Relaxed structures: Tl(0001) on Ga2O3(01−12) (corundum structure)

The metal film is strained to fit the substrate, and the learned potential PET-MAD placed it. DFT then relaxed the substrate's upper half and the film's two nearest planes, with the rest of the film rigid.

The interface (48 Ga, 72 O and 40 Tl atoms), relaxed in r2SCAN+rVV10:
160
Lattice="4.9745 5.311 0 -9.949 10.6219 0 0 0 31.4744" pbc="T T F"
O 0.739 1.563 5.5
O -3.229 4.218 5.5
O 1.745 4.218 5.5
O -4.236 6.874 5.5
O 0.739 6.874 5.5
O -8.204 9.529 5.5
O -3.229 9.529 5.5
O -4.236 12.185 5.5
Ga 0.163 3.334 5.913
Ga -2.653 5.989 5.912
Ga 2.321 5.989 5.912
Ga -4.812 8.645 5.913
Ga 0.163 8.645 5.913
Ga -7.628 11.3 5.912
Ga -2.653 11.3 5.912
Ga -4.812 13.956 5.913
O -1.526 2.147 6.481
O -0.965 4.802 6.48
O 4.01 4.802 6.48
O -6.5 7.458 6.481
O -1.526 7.458 6.481
O -5.939 10.113 6.48
O -0.965 10.113 6.48
O -6.5 12.769 6.481
Ga -0.039 0.983 7.292
Ga -2.451 3.638 7.292
Ga 2.523 3.638 7.292
Ga -5.013 6.294 7.292
Ga -0.039 6.294 7.292
Ga -7.426 8.949 7.292
Ga -2.451 8.949 7.292
Ga -5.013 11.605 7.292
O 0.774 2.899 7.727
O -3.264 5.555 7.727
O 1.711 5.555 7.727
O -4.201 8.21 7.727
O 0.774 8.21 7.727
O -8.238 10.866 7.727
O -3.264 10.866 7.727
O -4.201 13.521 7.727
O -0.767 1.14 9.079
O -1.721 3.795 9.079
O 3.253 3.795 9.079
O -5.742 6.451 9.079
O -0.768 6.451 9.079
O -6.696 9.106 9.079
O -1.721 9.106 9.079
O -5.742 11.761 9.079
Ga 0.002 3.031 9.455
Ga -2.491 5.686 9.455
Ga 2.483 5.686 9.455
Ga -4.972 8.342 9.455
Ga 0.002 8.342 9.455
Ga -7.466 10.997 9.455
Ga -2.491 10.997 9.455
Ga -4.972 13.653 9.455
O 1.511 1.841 10.206
O -3.998 4.496 10.206
O 0.977 4.496 10.206
O -3.464 7.152 10.206
O 1.511 7.152 10.206
O -8.972 9.807 10.206
O -3.998 9.807 10.206
O -3.464 12.463 10.206
Ga -0.004 0.65 10.956
Ga -2.496 3.309 10.966
Ga 2.484 3.308 10.961
Ga -4.975 5.962 10.962
Ga 0.004 5.963 10.972
Ga -7.458 8.615 10.956
Ga -2.488 8.615 10.973
Ga -4.971 11.273 10.964
O -0.768 2.542 11.322
O -1.725 5.195 11.324
O 3.242 5.199 11.328
O -5.73 7.859 11.326
O -0.76 7.852 11.325
O -6.698 10.509 11.321
O -1.728 10.511 11.322
O -5.737 13.164 11.323
O 1.715 3.434 12.695
O -4.202 6.108 12.692
O 0.743 6.088 12.723
O 1.718 8.749 12.705
O -3.227 8.755 12.728
O -9.184 11.409 12.685
O -4.223 11.397 12.71
O -3.248 14.061 12.686
Ga -0.031 2.707 13.1
Ga -2.458 5.363 13.108
Ga 2.48 5.361 13.111
Ga -4.966 8.024 13.105
Ga -0.026 7.992 13.12
Ga -2.483 10.639 13.111
Ga -7.442 10.664 13.098
Ga -4.986 13.315 13.103
O -0.985 4.16 13.924
O -1.509 6.826 13.912
O 3.462 6.82 13.92
O -5.954 9.478 13.916
O -0.973 9.492 13.911
O -6.49 12.139 13.906
O -1.52 12.125 13.907
O -5.95 14.787 13.9
Ga 0.106 0.345 14.492
Ga -2.597 3.027 14.539
Ga 2.374 3.003 14.515
Ga -4.873 5.67 14.499
Ga -7.564 8.32 14.507
Ga 0.091 5.664 14.629
Ga -2.569 8.309 14.645
Ga -4.885 10.992 14.568
O 0.756 2.131 14.91
O -3.25 4.819 14.916
O 1.747 4.789 14.91
O -4.244 7.462 14.915
O 0.754 7.47 14.932
O -8.224 10.114 14.899
O -3.261 10.12 14.946
O -4.213 12.783 14.912
Tl -1.111 8.046 17.2
Tl -4.964 8.596 17.28
Tl -2.414 11.172 17.253
Tl 3.015 4.493 17.381
Tl -5.938 11.933 17.354
Tl 0.607 1.815 17.543
Tl -0.496 4.864 17.466
Tl -8.436 9.199 17.537
Tl -3.805 5.453 17.569
Tl 2.13 7.569 17.587
Tl 0.315 6.86 20.231
Tl -3.124 7.439 20.22
Tl -4.141 10.583 20.197
Tl 1.339 3.672 20.282
Tl -2.116 4.186 20.328
Tl 3.823 6.26 20.337
Tl -6.62 7.879 20.306
Tl -0.681 10.022 20.289
Tl -7.594 11.077 20.275
Tl -5.182 13.71 20.281
Tl 0.691 1.683 22.943
Tl 3.179 4.339 22.943
Tl -0.303 4.87 22.943
Tl -3.786 5.401 22.943
Tl 2.184 7.525 22.943
Tl -1.298 8.056 22.943
Tl -4.781 8.588 22.943
Tl -8.263 9.119 22.943
Tl -2.293 11.243 22.943
Tl -5.775 11.774 22.943
Tl 1.189 3.631 25.701
Tl -2.293 4.162 25.701
Tl 3.676 6.286 25.701
Tl 0.194 6.817 25.701
Tl -3.288 7.348 25.701
Tl -6.77 7.879 25.701
Tl -0.801 10.004 25.701
Tl -4.283 10.535 25.701
Tl -7.765 11.066 25.701
Tl -5.278 13.721 25.701

The strained film alone (40 Tl atoms), relaxed in r2SCAN+rVV10:
40
Lattice="4.9745 5.311 0 -9.949 10.6219 0 0 0 31.4744" pbc="T T F"
Tl -4.871 8.607 17.533
Tl -2.379 11.263 17.526
Tl 0.58 1.737 17.613
Tl 3.057 4.391 17.58
Tl -0.451 4.866 17.576
Tl -3.853 5.407 17.626
Tl 2.059 7.524 17.601
Tl -1.344 8.067 17.581
Tl -8.388 9.161 17.616
Tl -5.9 11.825 17.571
Tl 1.316 3.654 20.331
Tl -2.154 4.174 20.344
Tl 0.32 6.835 20.329
Tl -3.164 7.385 20.32
Tl -6.638 7.894 20.325
Tl -0.692 10.026 20.338
Tl -4.153 10.562 20.303
Tl -7.631 11.085 20.337
Tl -5.168 13.732 20.337
Tl 3.799 6.291 20.35
Tl 0.691 1.683 22.943
Tl 3.179 4.339 22.943
Tl -0.303 4.87 22.943
Tl -3.786 5.401 22.943
Tl 2.184 7.525 22.943
Tl -1.298 8.056 22.943
Tl -4.781 8.588 22.943
Tl -8.263 9.119 22.943
Tl -2.293 11.243 22.943
Tl -5.775 11.774 22.943
Tl 1.189 3.631 25.701
Tl -2.293 4.162 25.701
Tl 3.676 6.286 25.701
Tl 0.194 6.817 25.701
Tl -3.288 7.348 25.701
Tl -6.77 7.879 25.701
Tl -0.801 10.004 25.701
Tl -4.283 10.535 25.701
Tl -7.765 11.066 25.701
Tl -5.278 13.721 25.701

The substrate's slab alone (48 Ga and 72 O atoms), relaxed in r2SCAN+rVV10:
120
Lattice="4.9745 5.311 0 -9.949 10.6219 0 0 0 31.4744" pbc="T T F"
O 0.739 1.563 5.5
O -3.229 4.218 5.5
O 1.745 4.218 5.5
O -4.236 6.874 5.5
O 0.739 6.874 5.5
O -8.204 9.529 5.5
O -3.229 9.529 5.5
O -4.236 12.185 5.5
Ga 0.163 3.334 5.913
Ga -2.653 5.989 5.912
Ga 2.321 5.989 5.912
Ga -4.812 8.645 5.913
Ga 0.163 8.645 5.913
Ga -7.628 11.3 5.912
Ga -2.653 11.3 5.912
Ga -4.812 13.956 5.913
O -1.526 2.147 6.481
O -0.965 4.802 6.48
O 4.01 4.802 6.48
O -6.5 7.458 6.481
O -1.526 7.458 6.481
O -5.939 10.113 6.48
O -0.965 10.113 6.48
O -6.5 12.769 6.481
Ga -0.039 0.983 7.292
Ga -2.451 3.638 7.292
Ga 2.523 3.638 7.292
Ga -5.013 6.294 7.292
Ga -0.039 6.294 7.292
Ga -7.426 8.949 7.292
Ga -2.451 8.949 7.292
Ga -5.013 11.605 7.292
O 0.774 2.899 7.727
O -3.264 5.555 7.727
O 1.711 5.555 7.727
O -4.201 8.21 7.727
O 0.774 8.21 7.727
O -8.238 10.866 7.727
O -3.264 10.866 7.727
O -4.201 13.521 7.727
O -0.767 1.14 9.079
O -1.721 3.795 9.079
O 3.253 3.795 9.079
O -5.742 6.451 9.079
O -0.768 6.451 9.079
O -6.696 9.106 9.079
O -1.721 9.106 9.079
O -5.742 11.761 9.079
Ga 0.002 3.031 9.455
Ga -2.491 5.686 9.455
Ga 2.483 5.686 9.455
Ga -4.972 8.342 9.455
Ga 0.002 8.342 9.455
Ga -7.466 10.997 9.455
Ga -2.491 10.997 9.455
Ga -4.972 13.653 9.455
O 1.511 1.841 10.206
O -3.998 4.496 10.206
O 0.977 4.496 10.206
O -3.464 7.152 10.206
O 1.511 7.152 10.206
O -8.972 9.807 10.206
O -3.998 9.807 10.206
O -3.464 12.463 10.206
Ga 0.002 0.653 10.953
Ga -2.492 3.308 10.954
Ga 2.483 3.308 10.954
Ga -4.972 5.964 10.953
Ga 0.002 5.964 10.953
Ga -7.466 8.62 10.954
Ga -2.492 8.62 10.954
Ga -4.972 11.275 10.953
O -0.768 2.545 11.328
O -1.721 5.2 11.328
O 3.253 5.2 11.328
O -5.742 7.856 11.328
O -0.768 7.856 11.328
O -6.696 10.511 11.328
O -1.721 10.511 11.328
O -5.742 13.167 11.328
O 1.711 3.44 12.68
O -4.202 6.096 12.68
O 0.773 6.096 12.68
O -3.264 8.751 12.68
O 1.711 8.751 12.68
O -9.176 11.406 12.68
O -4.202 11.406 12.68
O -3.264 14.062 12.68
Ga -0.039 2.702 13.114
Ga -2.452 5.358 13.114
Ga 2.522 5.358 13.114
Ga -5.014 8.013 13.114
Ga -0.039 8.013 13.114
Ga -7.427 10.668 13.114
Ga -2.452 10.668 13.114
Ga -5.014 13.324 13.114
O -0.966 4.193 13.926
O -1.526 6.849 13.925
O 3.448 6.849 13.925
O -5.94 9.504 13.926
O -0.966 9.504 13.926
O -6.501 12.159 13.925
O -1.526 12.159 13.925
O -5.94 14.815 13.926
Ga 0.162 0.351 14.493
Ga -2.653 3.007 14.493
Ga 2.321 3.007 14.493
Ga -4.813 5.662 14.493
Ga 0.162 5.662 14.493
Ga -7.628 8.318 14.493
Ga -2.653 8.318 14.493
Ga -4.813 10.973 14.493
O 0.737 2.124 14.905
O -3.229 4.779 14.905
O 1.745 4.779 14.905
O -4.237 7.435 14.905
O 0.737 7.435 14.905
O -8.204 10.09 14.905
O -3.229 10.09 14.905
O -4.237 12.745 14.905

The strained film alone (40 Tl atoms), relaxed in r2SCAN+rVV10:
40
Lattice="4.9745 5.311 0 -9.949 10.6219 0 0 0 31.4744" pbc="T T F"
Tl 0.63 1.721 17.396
Tl 3.117 4.377 17.396
Tl -0.365 4.908 17.396
Tl -3.847 5.439 17.396
Tl 2.122 7.563 17.396
Tl -1.36 8.094 17.396
Tl -4.842 8.625 17.396
Tl -8.324 9.157 17.396
Tl -2.355 11.281 17.396
Tl -5.837 11.812 17.396
Tl 1.299 3.691 20.109
Tl -2.183 4.223 20.109
Tl 3.786 6.347 20.109
Tl 0.304 6.878 20.109
Tl -3.178 7.409 20.109
Tl -6.66 7.94 20.109
Tl -0.691 10.065 20.109
Tl -4.173 10.596 20.109
Tl -7.655 11.127 20.109
Tl -5.168 13.782 20.109
Tl 0.674 1.729 22.687
Tl 3.161 4.384 22.687
Tl -0.321 4.916 22.687
Tl -3.803 5.447 22.687
Tl 2.167 7.571 22.687
Tl -1.316 8.102 22.687
Tl -4.798 8.633 22.687
Tl -8.28 9.164 22.687
Tl -2.31 11.289 22.687
Tl -5.793 11.82 22.687
Tl 1.172 3.676 25.445
Tl -2.31 4.207 25.445
Tl 3.659 6.332 25.445
Tl 0.177 6.863 25.445
Tl -3.305 7.394 25.445
Tl -6.788 7.925 25.445
Tl -0.818 10.05 25.445
Tl -4.3 10.581 25.445
Tl -7.782 11.112 25.445
Tl -5.295 13.767 25.445
